Relaxed point defects in Cd2Sn2Sb3As (C2)

Each is one defect in a periodic cell, named by the atoms that it adds and removes. Nearby atoms may have rearranged, and its site needn't be the most stable one. Unless it was free, the lattice is the bulk crystal's, which may come from another functional.

One Cd vacancy (As6Cd11Sb18Sn12), relaxed in r2SCAN+rVV10:
47
Lattice="-4.2058 9.6703 -5.7448 4.2058 9.6703 5.7448 14.1366 0 0.0163" pbc="T T T"
Cd 7.88 9.572 -4.727
Sb -1.392 8.142 -4.299
Sb 5.716 11.361 -4.31
Sn 10.475 6.613 -3.543
Sn 3.469 9.824 -3.531
Sn 10.492 13.014 -3.439
As 1.444 4.876 -2.88
As 1.379 11.324 -2.831
As 8.607 8.21 -2.565
Sn 6.508 6.63 -2.219
Sn -0.773 9.881 -2.134
Sn 6.476 12.997 -2.118
Sb 11.298 4.951 -1.401
Sb 4.26 8.145 -1.388
Sb 4.257 14.616 -1.433
Sb 10.869 11.108 -1.333
Cd 9.16 3.22 -0.818
Cd 2.096 6.427 -0.819
Cd 2.094 12.92 -0.821
Cd 9.184 16.09 -0.841
Sb 7.468 11.243 -0.069
Sb 7.053 4.933 0.003
Sb 14.12 8.15 0.017
Sb 14.071 14.558 0.008
Sb 7.082 17.82 -0.011
Sb 14.114 1.697 0.054
Cd 11.956 12.749 0.699
Cd 11.883 6.595 0.839
Cd 5.184 9.729 0.777
Cd 4.974 16.125 0.83
Cd 4.97 3.216 0.863
Sb 9.752 8.463 1.115
Sb 2.787 4.891 1.446
Sb 2.936 11.371 1.387
Sb 9.923 14.584 1.42
Sn 7.799 6.657 2.136
Sn 14.82 9.824 2.207
Sn 7.703 13.001 2.164
As 12.631 4.941 2.83
As 5.683 8.11 2.858
As 12.729 11.342 2.853
Sn 3.601 6.603 3.543
Sn 10.661 9.77 3.472
Sn 3.582 13.043 3.572
Sb 8.485 11.372 4.342
Sb 15.545 8.172 4.397
Cd 6.313 9.674 4.93

La in place of one Cd atom (As6Cd11LaSb18Sn12, charge +1), relaxed in r2SCAN+rVV10:
48
Lattice="-4.2058 9.6703 -5.7448 4.2058 9.6703 5.7448 5.7251 0 -11.4733" pbc="T T T"
La 0.245 10.335 -13.199
Sb 2.949 4.863 -12.821
Sb 3.114 11.428 -12.803
Sb 5.72 8.174 -11.358
Sb 5.738 1.647 -11.305
Cd 3.462 6.609 -10.676
Sb 1.329 8.485 -10.492
Cd 3.735 12.911 -10.483
Sn 6.52 16.114 -9.301
Sn 6.424 3.451 -9.209
Sn 6.349 9.908 -9.226
As 4.275 4.942 -8.659
As 4.341 17.398 -8.582
As 4.274 11.318 -8.466
Sn 2.158 9.793 -8.086
Sn 2.174 3.524 -7.904
Sn 2.198 16.012 -7.948
Sb 0.006 5.126 -7.267
Sb 7.096 8.075 -7.207
Sb 0.022 11.348 -7.133
Cd 4.892 6.451 -6.575
Cd -2.119 9.663 -6.529
Cd 5.04 12.83 -6.421
Sb 2.799 8.151 -5.828
Sb 2.877 14.498 -5.663
Sb 2.417 1.97 -5.525
Cd 0.806 6.378 -4.86
Cd 7.927 9.35 -4.923
Cd 0.801 12.767 -4.856
Sb 5.654 4.824 -4.417
Sb -1.307 8.139 -4.313
Sb -1.281 14.572 -4.331
Sb 5.892 11.261 -4.208
Sn 3.526 16.438 -3.717
Sn 3.572 9.766 -3.619
Sn 3.436 3.454 -3.404
As 1.559 11.268 -2.827
As 1.433 17.792 -2.845
As 1.381 4.932 -2.721
Sn -0.498 9.766 -2.16
Sn -0.575 16.231 -2.179
Sn -0.585 3.289 -2.094
Sb 4.273 8.039 -1.498
Cd 2.223 12.927 -0.877
Cd 2.068 6.488 -0.713
Sb 0.075 14.529 -0.021
Cd 4.794 9.482 0.823
Sb 2.849 11.398 1.421

La in place of one Cd atom (As6Cd11LaSb18Sn12, charge -1), loosely relaxed in r2SCAN+rVV10:
48
Lattice="-4.2058 9.6703 -5.7448 4.2058 9.6703 5.7448 5.7251 0 -11.4733" pbc="T T T"
Sb 2.485 11.315 -12.979
Sb 2.92 4.841 -12.853
Sb 5.723 8.318 -11.432
Sb 5.708 1.763 -11.347
Cd 3.409 6.819 -10.915
Cd 3.578 12.679 -10.726
Sb 1.203 8.523 -10.422
Sn 6.453 15.98 -9.398
Sn 6.445 3.603 -9.311
Sn 6.335 9.962 -9.196
As 4.499 5.349 -8.919
As 4.425 17.438 -8.651
As 4.194 11.322 -8.515
Sn 2.947 3.472 -7.955
Sn 2.105 9.792 -8.036
Sn 2.3 16.003 -8.013
Sb 0.418 4.75 -7.235
La 3.528 0.424 -7.143
Sb 7.168 8.154 -7.149
Sb -0.009 11.367 -7.049
Cd 4.982 6.495 -6.572
Cd -2.175 9.679 -6.456
Cd 5.078 12.717 -6.41
Sb 2.768 8.09 -5.848
Sb 3.008 14.539 -5.675
Sb 1.791 2.305 -5.328
Cd 0.765 6.292 -4.908
Cd 7.886 9.519 -4.866
Cd 0.917 12.868 -4.87
Sb 5.628 4.765 -4.426
Sb -1.189 14.655 -4.363
Sb -1.36 8.054 -4.309
Sb 5.797 11.28 -4.078
Sn 3.432 9.79 -3.662
Sn 3.685 16.256 -3.501
Sn 3.392 3.433 -3.353
As 1.382 11.252 -2.83
As 1.534 17.627 -2.687
As 1.478 5.098 -2.634
Sn -0.81 9.863 -2.166
Sn -0.503 3.411 -2.118
Sn -0.579 16.191 -2.111
Sb 4.479 8.184 -1.507
Cd 2.348 12.833 -0.908
Cd 2.203 6.718 -0.66
Sb 0.056 14.316 -0.091
Cd 4.968 9.384 1.054
Sb 2.947 11.374 1.47

La in place of one Cd atom (As6Cd11LaSb18Sn12, charge -3), loosely relaxed in r2SCAN+rVV10:
48
Lattice="-4.2058 9.6703 -5.7448 4.2058 9.6703 5.7448 5.7251 0 -11.4733" pbc="T T T"
Sb 2.911 4.858 -12.866
Sb 2.016 11.331 -12.758
Cd 3.387 6.929 -10.991
Cd 3.54 12.612 -10.722
Sb 1.139 8.595 -10.434
Sn 6.443 15.918 -9.458
Sn 6.381 3.553 -9.19
Sn 6.335 9.902 -9.239
As 4.446 5.348 -9.016
As 4.453 17.426 -8.642
As 4.207 11.271 -8.518
Sn 2.11 9.77 -8.009
Sn 2.293 16.018 -8.01
Sn 2.925 3.5 -7.933
Sb 0.437 4.836 -7.201
Sb 7.185 8.113 -7.149
Sb 0.045 11.381 -6.988
Cd 4.963 6.443 -6.652
Cd 5.021 12.783 -6.481
Cd -2.035 9.556 -6.439
Sb 2.844 8.103 -5.805
Sb 2.943 14.526 -5.67
Sb 1.75 2.299 -5.252
Cd 0.738 6.412 -4.855
Cd 8.115 9.488 -4.928
Cd 0.955 12.782 -4.677
Sb 5.632 4.765 -4.422
Sb -1.242 14.579 -4.367
Sb 6.068 11.334 -4.271
Sb -1.415 8.091 -4.13
Sn 3.738 9.891 -3.72
Sn 3.707 16.251 -3.53
Sn 3.398 3.424 -3.317
As 1.601 11.047 -2.815
As 1.532 17.561 -2.678
As 1.469 5.1 -2.623
Sn -1 10.29 -2.216
Sn -0.496 3.392 -2.084
Sn -0.587 16.11 -2.119
Sb 4.466 8.182 -1.501
La 7.499 10.074 -1.479
Cd 2.449 12.786 -1.027
Cd 2.096 6.75 -0.624
Sb -0.081 8.473 -0.116
Sb 0.066 14.189 -0.135
Sb 0.172 1.745 0.115
Cd 4.949 9.366 1.096
Sb 2.934 11.385 1.479

La in place of one Cd atom (As6Cd11LaSb18Sn12, charge -2, atomic moments summing to 0.5 μB), loosely relaxed in r2SCAN+rVV10:
48
Lattice="-4.2058 9.6703 -5.7448 4.2058 9.6703 5.7448 5.7251 0 -11.4733" pbc="T T T"
Sb 2.918 4.851 -12.869
Sb 2.217 11.358 -12.882
Sb 5.694 8.367 -11.498
Sb 5.786 1.761 -11.353
Cd 3.389 6.867 -10.95
Cd 3.555 12.652 -10.728
Sb 1.169 8.561 -10.429
Sn 6.455 15.951 -9.437
Sn 6.408 3.6 -9.265
Sn 6.337 9.936 -9.221
As 4.459 5.359 -8.959
As 4.45 17.433 -8.651
As 4.2 11.3 -8.521
Sn 2.107 9.784 -8.025
Sn 2.308 16.01 -8.012
Sn 2.96 3.471 -7.935
La 3.416 0.409 -7.178
Sb 0.434 4.756 -7.219
Sb 7.176 8.134 -7.154
Sb 0.017 11.375 -7.02
Cd 4.969 6.478 -6.602
Cd -2.115 9.631 -6.438
Cd 5.06 12.749 -6.443
Sb 2.799 8.102 -5.827
Sb 2.987 14.537 -5.669
Sb 1.766 2.3 -5.284
Cd 0.76 6.325 -4.904
Cd 7.989 9.498 -4.897
Cd 0.944 12.833 -4.785
Sb 5.626 4.769 -4.422
Sb -1.207 14.617 -4.366
Sb -1.37 8.058 -4.235
Sb 5.93 11.306 -4.164
Sn 3.562 9.848 -3.686
Sn 3.705 16.249 -3.502
Sn 3.394 3.431 -3.333
As 1.463 11.172 -2.818
As 1.541 17.6 -2.676
As 1.477 5.105 -2.632
Sn -0.912 10.035 -2.167
Sn -0.494 3.408 -2.106
Sn -0.579 16.159 -2.123
Sb 4.476 8.182 -1.51
Cd 2.374 12.809 -0.943
Cd 2.173 6.733 -0.644
Sb 0.051 14.262 -0.117
Cd 4.966 9.36 1.067
Sb 2.956 11.374 1.477

La in place of one Cd atom (As6Cd11LaSb18Sn12, atomic moments summing to 0.5 μB), relaxed in r2SCAN+rVV10:
48
Lattice="-4.2058 9.6703 -5.7448 4.2058 9.6703 5.7448 5.7251 0 -11.4733" pbc="T T T"
Sb 2.502 11.282 -12.942
Sb 2.941 4.864 -12.846
Sb 5.726 1.747 -11.363
Sb 5.744 8.291 -11.427
Cd 3.433 6.804 -10.87
Cd 3.602 12.676 -10.723
Sb 1.229 8.522 -10.423
Sn 6.496 15.981 -9.406
Sn 6.405 3.543 -9.277
Sn 6.374 9.91 -9.182
As 4.417 5.239 -8.86
As 4.47 17.43 -8.636
As 4.252 11.319 -8.532
Sn 2.661 3.507 -7.974
Sn 2.152 9.8 -8.039
Sn 2.328 16.008 -8.012
La 3.548 0.388 -7.153
Sb 0.272 4.867 -7.23
Sb 7.159 8.107 -7.131
Sb 0.02 11.355 -7.063
Cd 4.96 6.46 -6.568
Cd -2.151 9.677 -6.479
Cd 5.075 12.764 -6.45
Sb 2.816 8.125 -5.826
Sb 2.977 14.525 -5.677
Sb 1.846 2.361 -5.343
Cd 0.813 6.347 -4.884
Cd 7.956 9.475 -4.874
Cd 0.879 12.861 -4.869
Sb 5.668 4.771 -4.424
Sb -1.341 8.073 -4.32
Sb -1.244 14.618 -4.342
Sb 5.831 11.259 -4.16
Sn 3.451 9.806 -3.612
Sn 3.64 16.299 -3.559
Sn 3.44 3.466 -3.334
As 1.378 11.265 -2.824
As 1.512 17.662 -2.723
As 1.486 5.091 -2.64
Sn -0.798 9.844 -2.156
Sn -0.502 3.416 -2.114
Sn -0.576 16.19 -2.135
Sb 4.484 8.163 -1.494
Cd 2.294 12.844 -0.9
Cd 2.208 6.685 -0.652
Sb 0.038 14.345 -0.093
Cd 4.95 9.432 1.018
Sb 2.924 11.398 1.466

La in place of one Cd atom (As6Cd11LaSb18Sn12, charge +1), relaxed in HSE06:
48
Lattice="-4.2058 9.6703 -5.7448 4.2058 9.6703 5.7448 5.7251 0 -11.4733" pbc="T T T"
La 0.311 10.26 -13.129
Sb 2.937 4.865 -12.829
Sb 3.135 11.457 -12.848
Sb 5.717 8.182 -11.39
Sb 5.755 1.668 -11.336
Cd 3.485 6.591 -10.681
Cd 3.713 12.917 -10.51
Sb 1.346 8.442 -10.41
Sn 6.5 16.108 -9.302
Sn 6.418 3.445 -9.236
Sn 6.352 9.877 -9.244
As 4.278 4.917 -8.642
As 4.31 17.395 -8.638
As 4.289 11.309 -8.495
Sn 2.171 9.805 -8.052
Sn 2.183 3.496 -7.891
Sn 2.178 16.039 -7.94
Sb 0.012 5.087 -7.256
Sb 7.098 8.082 -7.206
Sb 0.032 11.351 -7.137
Cd 4.908 6.45 -6.559
Cd -2.098 9.657 -6.527
Cd 5.036 12.828 -6.422
Sb 2.815 8.161 -5.817
Sb 2.882 14.529 -5.679
Sb 2.462 1.956 -5.538
Cd 0.795 6.399 -4.875
Cd 7.914 9.411 -4.949
Cd 0.799 12.796 -4.867
Sb 5.642 4.833 -4.381
Sb -1.331 8.129 -4.296
Sb -1.294 14.586 -4.319
Sb 5.862 11.275 -4.187
Sn 3.52 16.41 -3.687
Sn 3.568 9.761 -3.608
Sn 3.436 3.437 -3.41
As 1.43 17.785 -2.857
As 1.551 11.263 -2.842
As 1.384 4.915 -2.744
Sn -0.507 9.77 -2.174
Sn -0.582 16.24 -2.176
Sn -0.597 3.304 -2.097
Sb 4.268 8.057 -1.484
Cd 2.207 12.913 -0.857
Cd 2.076 6.486 -0.724
Sb 0.064 14.542 -0.028
Cd 4.797 9.526 0.821
Sb 2.832 11.401 1.446

La in place of one Cd atom (As6Cd11LaSb18Sn12, atomic moments summing to 0.5 μB), relaxed in HSE06:
48
Lattice="-4.2058 9.6703 -5.7448 4.2058 9.6703 5.7448 5.7251 0 -11.4733" pbc="T T T"
Sb 2.583 11.289 -12.956
Sb 2.947 4.869 -12.861
Sb 5.733 1.753 -11.384
Sb 5.735 8.285 -11.437
Cd 3.452 6.768 -10.848
Cd 3.598 12.709 -10.719
Sb 1.249 8.483 -10.374
Sn 6.483 16.016 -9.385
Sn 6.395 3.518 -9.284
Sn 6.361 9.903 -9.208
As 4.403 5.184 -8.819
As 4.427 17.439 -8.656
As 4.255 11.313 -8.533
Sn 2.592 3.497 -7.963
Sn 2.157 9.8 -8.02
Sn 2.308 16.03 -8.002
Sb 0.232 4.878 -7.241
Sb 7.156 8.113 -7.161
La 3.678 0.429 -7.112
Sb 0.029 11.361 -7.084
Cd 4.971 6.473 -6.557
Cd -2.131 9.678 -6.478
Cd 5.078 12.781 -6.438
Sb 2.823 8.138 -5.813
Sb 2.966 14.545 -5.69
Sb 1.877 2.344 -5.351
Cd 0.809 6.354 -4.9
Cd 7.939 9.5 -4.909
Cd 0.86 12.87 -4.879
Sb 5.661 4.789 -4.399
Sb -1.346 8.073 -4.31
Sb -1.265 14.619 -4.323
Sb 5.819 11.253 -4.141
Sn 3.472 9.79 -3.603
Sn 3.617 16.294 -3.567
Sn 3.449 3.454 -3.356
As 1.407 11.26 -2.838
As 1.483 5.054 -2.663
As 1.502 17.659 -2.736
Sn -0.759 9.836 -2.172
Sn -0.513 3.403 -2.132
Sn -0.58 16.191 -2.13
Sb 4.471 8.16 -1.494
Cd 2.284 12.843 -0.875
Cd 2.196 6.662 -0.661
Sb 0.043 14.386 -0.068
Cd 4.929 9.44 1.003
Sb 2.908 11.38 1.472

La in place of one Cd atom (As6Cd11LaSb18Sn12, charge -1), relaxed in HSE06:
48
Lattice="-4.2058 9.6703 -5.7448 4.2058 9.6703 5.7448 5.7251 0 -11.4733" pbc="T T T"
Sb 2.515 11.319 -12.994
Sb 2.922 4.845 -12.87
Sb 5.713 1.778 -11.361
Sb 5.716 8.33 -11.446
Cd 3.417 6.809 -10.913
Cd 3.57 12.696 -10.734
Sb 1.21 8.501 -10.388
Sn 6.45 16.003 -9.386
Sn 6.436 3.589 -9.315
Sn 6.339 9.95 -9.21
As 4.49 5.32 -8.902
As 4.402 17.44 -8.659
As 4.205 11.315 -8.523
Sn 2.915 3.461 -7.956
Sn 2.11 9.797 -8.025
Sn 2.286 16.017 -8.006
Sb 0.402 4.751 -7.241
Sb 7.168 8.148 -7.166
La 3.57 0.45 -7.125
Sb 0.001 11.369 -7.059
Cd 4.984 6.501 -6.562
Cd -2.164 9.683 -6.453
Cd 5.079 12.727 -6.4
Sb 2.773 8.11 -5.838
Sb 2.998 14.556 -5.684
Sb 1.805 2.301 -5.318
Cd 0.768 6.3 -4.916
Cd 7.879 9.528 -4.89
Cd 0.909 12.873 -4.876
Sb 5.617 4.772 -4.403
Sb -1.204 14.65 -4.352
Sb -1.361 8.056 -4.303
Sb 5.789 11.263 -4.071
Sn 3.454 9.778 -3.652
Sn 3.677 16.246 -3.504
Sn 3.398 3.418 -3.361
As 1.401 11.24 -2.84
As 1.532 17.614 -2.688
As 1.479 5.07 -2.642
Sn -0.8 9.866 -2.18
Sn -0.512 3.404 -2.13
Sn -0.583 16.186 -2.114
Sb 4.481 8.188 -1.505
Cd 2.344 12.83 -0.892
Cd 2.198 6.712 -0.66
Sb 0.059 14.349 -0.076
Cd 4.967 9.394 1.055
Sb 2.936 11.365 1.48

La in place of one Cd atom (As6Cd11LaSb18Sn12, charge -3), relaxed in HSE06:
48
Lattice="-4.2058 9.6703 -5.7448 4.2058 9.6703 5.7448 5.7251 0 -11.4733" pbc="T T T"
Sb 2.921 4.856 -12.885
Sb 2.033 11.345 -12.782
Cd 3.401 6.917 -10.991
Cd 3.523 12.634 -10.73
Sb 1.153 8.566 -10.404
Sn 6.436 15.937 -9.446
Sn 6.362 3.542 -9.197
Sn 6.339 9.897 -9.249
As 4.434 5.328 -8.994
As 4.433 17.433 -8.649
As 4.212 11.267 -8.528
Sn 2.114 9.774 -8.002
Sn 2.287 16.031 -8.004
Sn 2.9 3.488 -7.934
La 3.324 0.435 -7.202
Sb 0.43 4.837 -7.209
Sb 7.187 8.108 -7.167
Sb 0.05 11.379 -7.002
Cd 4.97 6.449 -6.636
Cd 5.031 12.784 -6.474
Cd -2.032 9.563 -6.437
Sb 2.855 8.121 -5.803
Sb 2.947 14.541 -5.682
Sb 1.759 2.297 -5.238
Cd 8.106 9.499 -4.952
Cd 0.745 6.42 -4.863
Cd 0.951 12.79 -4.697
Sb 5.613 4.772 -4.392
Sb 6.052 11.316 -4.257
Sb -1.256 14.571 -4.346
Sb -1.424 8.083 -4.138
Sn 3.745 9.875 -3.708
Sn 3.699 16.24 -3.533
Sn 3.398 3.405 -3.323
As 1.618 11.058 -2.826
As 1.53 17.551 -2.684
As 1.473 5.075 -2.631
Sn -0.987 10.27 -2.226
Sn -0.498 3.382 -2.098
Sn -0.587 16.106 -2.118
Sb 4.479 8.186 -1.503
Cd 2.446 12.786 -1.009
Cd 2.099 6.743 -0.624
Sb -0.075 8.474 -0.11
Sb 0.065 14.221 -0.118
Sb 0.167 1.761 0.106
Cd 4.943 9.377 1.095
Sb 2.92 11.376 1.49

La in place of one Cd atom (As6Cd11LaSb18Sn12, charge -2, atomic moments summing to 0.5 μB), relaxed in HSE06:
48
Lattice="-4.2058 9.6703 -5.7448 4.2058 9.6703 5.7448 5.7251 0 -11.4733" pbc="T T T"
Sb 2.923 4.849 -12.884
Sb 2.257 11.361 -12.906
Sb 5.694 8.37 -11.494
Sb 5.791 1.776 -11.367
Cd 3.398 6.856 -10.95
Cd 3.543 12.673 -10.733
Sb 1.179 8.533 -10.395
Sn 6.448 15.971 -9.421
Sn 6.39 3.588 -9.271
Sn 6.341 9.925 -9.231
As 4.449 5.337 -8.943
As 4.426 17.438 -8.659
As 4.209 11.294 -8.53
Sn 2.112 9.788 -8.016
Sn 2.295 16.026 -8.005
Sn 2.927 3.464 -7.939
La 3.453 0.435 -7.156
Sb 0.422 4.768 -7.224
Sb 7.179 8.128 -7.17
Sb 0.026 11.376 -7.032
Cd 4.976 6.482 -6.593
Cd -2.105 9.634 -6.439
Cd 5.064 12.753 -6.435
Sb 2.81 8.119 -5.822
Sb 2.983 14.553 -5.683
Sb 1.778 2.298 -5.277
Cd 0.766 6.339 -4.906
Cd 7.982 9.512 -4.92
Cd 0.935 12.844 -4.799
Sb 5.612 4.778 -4.395
Sb -1.227 14.613 -4.352
Sb -1.379 8.056 -4.237
Sb 5.913 11.286 -4.151
Sn 3.574 9.829 -3.672
Sn 3.695 16.238 -3.507
Sn 3.398 3.412 -3.343
As 1.482 11.175 -2.83
As 1.537 17.587 -2.682
As 1.48 5.074 -2.639
Sn -0.89 10.018 -2.178
Sn -0.502 3.397 -2.12
Sn -0.581 16.153 -2.122
Sb 4.485 8.187 -1.507
Cd 2.375 12.811 -0.93
Cd 2.171 6.726 -0.647
Sb 0.053 14.295 -0.098
Cd 4.961 9.375 1.068
Sb 2.938 11.365 1.485

One interstitial H atom (As6Cd12HSb18Sn12, charge +1), loosely relaxed in r2SCAN+rVV10:
49
Lattice="-4.2058 9.6703 -5.7448 4.2058 9.6703 5.7448 5.7251 0 -11.4733" pbc="T T T"
Sb 2.891 4.924 -12.881
Sb 2.881 11.343 -12.872
Cd 0.728 9.651 -12.316
Cd 3.628 6.56 -10.732
Cd 3.674 12.892 -10.688
Sb 1.475 8.171 -10.064
Sn 6.47 3.279 -9.335
Sn 6.352 9.883 -9.32
Sn 6.354 16.287 -9.26
As 4.228 4.659 -8.896
As 4.294 11.359 -8.615
As 4.282 17.765 -8.603
Sn 2.226 9.873 -7.958
Sn 2.148 3.278 -7.93
Sn 2.232 16.266 -7.916
H 4.632 5.316 -7.55
Sb 0.019 4.919 -7.163
Sb 7.197 8.236 -7.21
Sb 0.006 11.385 -7.165
Cd -2.102 9.631 -6.614
Cd 4.961 12.889 -6.557
Cd 5.084 6.915 -6.086
Sb 2.864 1.694 -5.721
Sb 2.704 8.235 -5.705
Sb 2.877 14.597 -5.74
Cd 0.708 6.389 -4.891
Cd 7.867 9.667 -4.886
Cd 0.793 12.882 -4.935
Sb 5.67 11.316 -4.355
Sb 5.721 4.897 -4.309
Sb -1.382 8.155 -4.345
Sn 3.47 3.396 -3.55
Sn 3.497 16.261 -3.555
Sn 3.437 9.846 -3.512
As 1.424 4.884 -2.855
As 1.401 11.368 -2.854
As 1.435 17.749 -2.891
Sn -0.631 3.38 -2.198
Sn -0.63 9.829 -2.211
Sn -0.603 16.236 -2.2
Sb 4.231 8.151 -1.408
Cd 2.104 6.445 -0.835
Cd 2.084 12.9 -0.817
Sb 0.018 1.673 -0.042
Sb 0.044 8.187 -0.02
Sb 0.019 14.622 0.02
Cd 4.976 9.652 0.833
Sb 2.868 4.929 1.388
Sb 2.86 11.388 1.397

One interstitial H atom (As6Cd12HSb18Sn12, charge -1), relaxed in r2SCAN+rVV10:
49
Lattice="-4.2058 9.6703 -5.7448 4.2058 9.6703 5.7448 5.7251 0 -11.4733" pbc="T T T"
Sb 2.935 11.358 -13.057
Sb 2.925 4.854 -12.932
Cd 0.76 9.75 -12.422
Sb 5.563 14.608 -11.474
Cd 3.561 6.571 -10.834
Cd 3.595 12.692 -10.711
Sb 1.399 8.249 -10.161
Sb 1.528 14.485 -10.064
Sn 6.375 9.75 -9.298
Sn 6.367 16.225 -9.305
Sn 6.081 3.579 -9.193
As 4.338 11.275 -8.605
As 4.322 17.756 -8.647
As 3.579 5.488 -8.396
H 2.35 6.339 -7.998
Sn 2.251 9.796 -7.96
Sn 2.282 16.23 -7.976
Sn 2.03 3.427 -7.886
Sb 0.043 11.331 -7.156
Sb 7.164 8.123 -7.144
Cd -2.096 9.583 -6.629
Cd 5.004 12.821 -6.541
Cd 5.037 6.48 -6.428
Sb 2.863 1.74 -5.793
Sb 2.921 14.573 -5.771
Sb 2.872 8.177 -5.703
Cd 0.779 6.391 -4.971
Cd 8.02 9.703 -4.972
Cd 0.826 12.875 -4.94
Sb -1.351 8.096 -4.357
Sb 5.789 11.332 -4.298
Sb -1.387 14.436 -4.318
Sn 3.491 16.256 -3.576
Sn 3.472 3.348 -3.541
Sn 3.519 9.837 -3.532
As 1.42 4.86 -2.896
As 1.443 11.313 -2.88
As 1.424 17.749 -2.945
Sn -0.618 16.208 -2.295
Sn -0.58 3.285 -2.189
Sn -0.592 9.777 -2.226
Sb 4.255 8.084 -1.448
Sb 3.98 14.561 -1.377
Cd 2.181 6.312 -0.794
Cd 1.869 12.848 -0.762
Sb 0.086 8.096 -0.052
Sb 0.191 1.749 0.043
Cd 5.001 9.652 0.751
Sb 2.84 11.33 1.386

One interstitial S atom (As6Cd12SSb18Sn12), loosely relaxed in r2SCAN+rVV10:
49
Lattice="-4.2058 9.6703 -5.7448 4.2058 9.6703 5.7448 5.7251 0 -11.4733" pbc="T T T"
Sb 2.97 11.279 -12.785
Sb 3.003 4.979 -12.575
Cd 0.693 9.69 -12.432
Cd 3.52 7.135 -10.742
Cd 3.688 12.94 -10.638
Sb 1.233 8.392 -10
As 4.116 4.159 -9.524
Sn 6.511 3.052 -9.316
Sn 6.411 9.854 -9.296
Sn 6.406 16.183 -9.122
S 4.877 6.136 -8.778
As 4.355 11.357 -8.609
As 4.313 17.727 -8.649
Sn 2.186 3.305 -7.906
Sn 2.258 9.929 -7.865
Sn 2.225 16.293 -7.95
Sb 0.051 4.938 -7.147
Sb 7.16 8.308 -7.066
Sb 0.027 11.423 -7.088
Cd -1.906 9.429 -6.748
Cd 5.076 12.831 -6.52
Cd 4.965 6.733 -6.307
Sb 2.935 14.556 -5.839
Sb 2.854 1.689 -5.726
Sb 2.713 8.203 -5.676
Cd 0.784 13.019 -4.912
Cd 0.683 6.412 -4.847
Cd 7.975 9.779 -4.848
Sb 5.688 4.916 -4.34
Sb -1.412 8.147 -4.292
Sb 5.67 11.267 -4.269
Sn 3.484 16.173 -3.597
Sn 3.489 3.36 -3.535
Sn 3.447 9.788 -3.49
As 1.401 17.641 -2.965
As 1.502 11.45 -2.902
As 1.444 4.867 -2.844
Sn -0.512 9.907 -2.274
Sn -0.684 16.272 -2.097
Sn -0.574 3.373 -2.035
Sb 4.21 8.122 -1.344
Cd 2.122 6.339 -0.762
Cd 2.125 12.893 -0.783
Sb 0.264 1.483 -0.107
Sb 0.16 8.282 -0.119
Sb 0.071 14.625 0.066
Cd 4.948 9.685 0.868
Sb 2.793 4.897 1.531
Sb 2.875 11.459 1.499

One interstitial Li atom (As12Cd24LiSb36Sn24, charge +1), relaxed in r2SCAN+rVV10:
97
Lattice="-1.3432 9.6703 -11.4815 14.1366 -6.4469 0.0163 -8.4115 -6.4469 -11.4896" pbc="T T T"
Sb -6.931 1.719 -21.558
Sb 0.177 -1.545 -21.545
Li -2.093 0.048 -20.815
As 2.948 -4.783 -20.081
As -4.111 -1.581 -20.108
Sn 0.943 0.149 -19.388
Sn -6.183 3.383 -19.419
Sb 5.747 -1.516 -18.615
Sb -1.31 1.718 -18.633
Cd 3.62 -3.234 -18.041
Cd -3.49 -0.005 -18.014
Sb 1.535 -1.528 -17.197
Sb -5.56 1.717 -17.223
Cd -0.571 -3.219 -16.393
Cd -7.646 0.001 -16.399
Cd 6.5 -0.001 -16.388
Cd -0.573 3.245 -16.368
Sb 4.355 -4.743 -15.799
Sb -2.708 -1.523 -15.809
Sb 4.366 1.706 -15.817
Sb -2.724 4.939 -15.821
Sn 2.149 -6.302 -15.022
Sn -4.938 -3.055 -15.034
Sn 2.158 0.163 -15.017
Sn -4.92 3.378 -15.025
As 0.1 -4.771 -14.353
As 7.156 -1.558 -14.351
As -6.997 -1.549 -14.353
As 0.083 1.658 -14.358
Sn -2.005 -6.243 -13.756
Sn 5.086 -9.52 -13.67
Sn 5.104 -3.071 -13.667
Sn -1.98 0.159 -13.672
Sn 5.097 3.377 -13.68
Sn -1.966 6.598 -13.676
Sb 2.882 -7.964 -12.873
Sb -4.206 -4.725 -12.883
Sb 2.891 -1.523 -12.891
Sb -4.187 1.705 -12.89
Sb 9.947 1.692 -12.89
Sb 2.879 4.914 -12.898
Cd 0.728 -9.657 -12.296
Cd -6.337 -6.448 -12.321
Cd 7.813 -6.446 -12.3
Cd 0.745 -3.212 -12.311
Cd 7.821 -0.02 -12.304
Cd 0.734 3.217 -12.317
Sb 5.726 -11.173 -11.468
Sb -1.377 -7.897 -11.516
Sb 5.734 -4.735 -11.472
Sb -1.337 -1.507 -11.48
Sb 5.722 1.685 -11.5
Sb -1.346 4.925 -11.484
Cd 3.648 -6.443 -10.658
Cd -3.435 -3.205 -10.658
Cd 3.63 -0.013 -10.654
Cd -3.436 3.218 -10.66
Cd 10.744 3.186 -10.666
Cd 3.584 6.451 -10.686
Sb 8.566 -7.952 -10.061
Sb 1.523 -4.724 -10.083
Sb 8.564 -1.526 -10.066
Sb 1.498 1.701 -10.093
Sn 6.369 -9.513 -9.274
Sn -0.716 -6.226 -9.294
Sn 6.357 -3.072 -9.274
Sn -0.718 0.16 -9.279
Sn 6.361 3.294 -9.276
Sn -0.723 6.6 -9.297
As 4.312 -7.992 -8.615
As -2.794 -4.757 -8.608
As 4.295 -1.561 -8.612
As -2.778 1.669 -8.617
Sn 9.306 -6.292 -7.917
Sn 2.232 -3.058 -7.928
Sn 9.313 0.132 -7.927
Sn 2.195 3.37 -7.935
Sb 7.097 -4.742 -7.135
Sb 0.021 -1.515 -7.146
Sb 7.106 1.676 -7.111
Sb 0.011 4.947 -7.146
Cd 4.961 -6.445 -6.563
Cd -2.125 -3.208 -6.565
Cd 12.024 -3.234 -6.557
Cd 4.94 -0.01 -6.57
Sb 9.925 -7.955 -5.718
Sb 2.866 -4.743 -5.747
Sb 9.943 -1.525 -5.725
Sb 2.871 1.716 -5.742
Cd 7.851 -3.232 -4.903
Cd 0.766 0.007 -4.92
Sb 12.768 -4.739 -4.318
Sb 5.696 -1.541 -4.348
Sn 10.559 -6.283 -3.531
Sn 3.474 -3.072 -3.545
As 1.424 -1.549 -2.878
As 8.498 -4.775 -2.849
